Relaxed surfaces of Pt2AlZn (P21)

Miller indices refer to the conventional cell with roughly a = 4.9 Å, b = 4.9 Å, c = 4.9 Å, beta = 90.0°. A slab's termination, or an adsorbate's site, needn't be the most stable one. Unless it was free, the lattice is the bulk crystal's, which may come from another functional.

A (100) slab (6 Al, 12 Pt and 6 Zn atoms), relaxed in r2SCAN+rVV10:
24
Lattice="4.8622 0 0 0 4.8772 0 0 0 27.317" pbc="T T F"
Zn 0.741 0.436 7.124
Pt 1.653 2.835 7.296
Al 4.08 2.765 7.931
Pt 3.157 0.367 8.059
Al 1.612 1.837 9.565
Pt 0.611 4.282 9.558
Pt 4.046 1.873 10.454
Zn 3.073 4.326 10.49
Zn 0.617 0.331 11.985
Pt 1.595 2.778 11.961
Al 3.982 2.75 12.882
Pt 3.028 0.365 12.96
Al 1.551 1.804 14.435
Pt 0.597 4.188 14.357
Zn 3.048 4.222 15.332
Pt 4.026 1.776 15.356
Zn 0.642 0.227 16.827
Pt 1.615 2.68 16.863
Pt 3.042 0.271 17.759
Al 4.043 2.716 17.752
Pt 0.726 4.186 19.258
Al 1.649 1.788 19.386
Pt 4.084 1.718 20.021
Zn 3.172 4.117 20.193

A (001) slab (6 Al, 12 Pt and 6 Zn atoms), relaxed in r2SCAN+rVV10 with the first 8 atoms held:
24
Lattice="4.8622 0 0 0 4.8593 0 0 0 27.3988" pbc="T T F"
Pt 0.649 4.307 11.987
Zn 3.102 3.324 12.051
Pt 3.08 0.877 13.015
Zn 0.671 1.86 12.95
Pt 4.059 3.372 14.471
Al 1.589 4.286 14.466
Al 4.02 0.98 15.412
Pt 1.628 1.894 15.408
Zn 3.078 3.364 7.188
Pt 0.692 4.33 7.342
Zn 0.764 1.897 7.886
Pt 3.166 0.927 8.169
Pt 4.081 3.299 9.626
Al 1.641 4.268 9.605
Pt 1.604 1.85 10.518
Al 4.016 0.923 10.552
Zn 3.105 3.408 16.934
Pt 0.662 4.413 16.886
Pt 3.052 0.956 17.814
Zn 0.611 1.995 17.8
Pt 4.003 3.547 19.386
Al 1.547 4.41 19.446
Al 4.07 1.12 20.167
Pt 1.615 1.968 20.175

A (010) slab (6 Al, 12 Pt and 6 Zn atoms), relaxed in r2SCAN+rVV10 with the first 8 atoms held:
24
Lattice="4.8772 0 0 -0.081 4.8586 0 0 0 27.3541" pbc="T T F"
Zn 4.399 1.69 11.994
Pt 0.445 4.153 11.972
Al 2.844 4.09 12.912
Pt 1.942 1.683 12.951
Pt 4.351 0.706 14.403
Zn 0.397 3.169 14.426
Al 1.953 0.769 15.343
Pt 2.854 3.176 15.382
Zn 4.49 1.741 7.154
Pt 0.468 4.151 7.263
Al 2.912 4.009 7.935
Pt 2.037 1.6 8.096
Pt 4.354 0.671 9.58
Zn 0.44 3.101 9.586
Al 1.968 0.762 10.479
Pt 2.872 3.178 10.513
Zn 4.42 1.679 16.848
Pt 0.484 4.121 16.87
Pt 1.957 1.699 17.744
Al 2.915 4.131 17.759
Pt 4.489 0.765 19.283
Zn 0.463 3.218 19.481
Al 2.053 0.721 20.095
Pt 2.901 3.206 20.063

A (10-2) slab (10 Al, 20 Pt and 10 Zn atoms), relaxed in r2SCAN+rVV10:
40
Lattice="4.8622 0 0 0 10.8008 0 0 0 23.6442" pbc="T T F"
Al 1.62 1.635 7.215
Pt 0.662 6.854 7.297
Zn 0.569 9.443 7.291
Pt 1.678 4.14 7.426
Zn 3.138 7.828 7.353
Pt 4.057 2.322 7.565
Al 4.073 4.851 7.676
Pt 3.023 10.389 7.779
Pt 0.633 0.37 9.266
Al 1.579 5.86 9.357
Pt 1.651 8.461 9.512
Zn 0.695 3.01 9.556
Zn 3.095 1.31 9.724
Pt 3.989 6.707 9.735
Pt 3.133 3.933 9.997
Al 4.016 9.25 9.968
Pt 0.644 4.748 11.49
Al 1.586 10.218 11.465
Pt 1.618 1.984 11.747
Zn 0.672 7.363 11.705
Pt 4.049 0.222 11.897
Zn 3.103 5.645 11.939
Al 4.017 2.79 12.179
Pt 3.076 8.259 12.154
Pt 0.702 9.075 13.647
Al 1.585 3.757 13.677
Zn 0.664 0.897 13.92
Pt 1.557 6.3 13.909
Pt 4.083 4.546 14.132
Zn 3.126 9.998 14.088
Al 4.01 7.148 14.287
Pt 3.064 1.837 14.378
Pt 0.592 2.619 15.865
Al 1.642 8.157 15.969
Pt 1.626 10.685 16.08
Pt 4.109 8.867 16.218
Zn 0.707 5.179 16.291
Pt 3.093 6.154 16.347
Al 4.051 0.572 16.429
Zn 3.001 3.565 16.354

A (100) slab (4 Al, 8 Pt and 4 Zn atoms), relaxed in RPBE:
16
Lattice="4.9464 0 0 0 4.9726 0 0 0 22.6649" pbc="T T F"
Zn 0.731 0.438 7.125
Pt 1.658 2.872 7.342
Al 4.119 2.799 8.013
Pt 3.19 0.366 8.09
Pt 0.595 4.342 9.61
Al 1.621 1.841 9.651
Pt 4.111 1.857 10.562
Zn 3.098 4.351 10.551
Zn 0.625 0.275 12.114
Pt 1.638 2.77 12.103
Al 4.094 2.786 13.013
Pt 3.068 0.285 13.055
Pt 0.717 4.26 14.575
Al 1.646 1.827 14.652
Pt 4.132 1.755 15.323
Zn 3.204 4.189 15.54

A (100) slab with O added as an adsorbate (8 Al, 1 O, 16 Pt and 8 Zn atoms), relaxed in RPBE with the first 20 atoms held:
33
Lattice="4.9464 4.9726 0 -4.9464 4.9726 0 0 0 22.6649" pbc="T T F"
Zn -4.216 5.41 5.875
Zn 0.731 5.41 5.875
Pt 1.658 2.872 6.092
Pt 1.658 7.844 6.092
Al -0.827 2.799 6.763
Pt -1.757 5.339 6.84
Pt 3.19 5.339 6.84
Al -0.827 7.772 6.763
Al 1.621 1.841 8.401
Pt 0.595 4.342 8.36
Al 1.621 6.814 8.401
Pt 0.595 9.315 8.36
Pt -0.836 1.857 9.312
Zn -1.848 4.351 9.301
Zn 3.098 4.351 9.301
Pt -0.836 6.829 9.312
Pt 1.638 2.77 10.853
Zn -4.322 5.248 10.864
Zn 0.625 5.248 10.864
Pt 1.638 7.742 10.853
Al -0.866 2.73 11.748
Pt 3.076 5.184 11.821
Pt -1.92 5.331 11.842
Al -0.831 7.718 11.797
Pt 0.589 4.249 13.206
Pt -4.275 4.322 13.329
Al 1.673 6.827 13.331
Al 1.6 1.839 13.576
Pt -0.879 1.759 14.103
Pt -0.597 6.541 14.124
Zn -1.843 4.132 14.284
Zn 3.168 4.344 14.405
O -2.35 7.531 14.906

A (100) slab with CO added as an adsorbate (8 Al, 1 C, 1 O, 16 Pt and 8 Zn atoms), relaxed in RPBE with the first 20 atoms held:
34
Lattice="4.9464 4.9726 0 -4.9464 4.9726 0 0 0 22.6649" pbc="T T F"
Zn -4.216 5.41 5.875
Zn 0.731 5.41 5.875
Pt 1.658 2.872 6.092
Pt 1.658 7.844 6.092
Al -0.827 2.799 6.763
Pt -1.757 5.339 6.84
Pt 3.19 5.339 6.84
Al -0.827 7.772 6.763
Al 1.621 1.841 8.401
Pt 0.595 4.342 8.36
Al 1.621 6.814 8.401
Pt 0.595 9.315 8.36
Pt -0.836 1.857 9.312
Zn -1.848 4.351 9.301
Zn 3.098 4.351 9.301
Pt -0.836 6.829 9.312
Pt 1.638 2.77 10.853
Zn -4.322 5.248 10.864
Zn 0.625 5.248 10.864
Pt 1.638 7.742 10.853
Al -0.88 2.747 11.774
Pt 3.05 5.222 11.803
Al -0.86 7.708 11.771
Pt -1.863 5.295 11.905
Pt 0.634 4.221 13.309
Pt 0.631 9.172 13.285
Al 1.557 1.786 13.42
Al 1.561 6.746 13.383
Pt -0.882 1.653 14.086
Zn 3.122 4.099 14.228
Zn -1.857 4.035 14.319
Pt -0.925 6.521 14.324
C -0.79 6.676 16.212
O -0.68 6.802 17.358
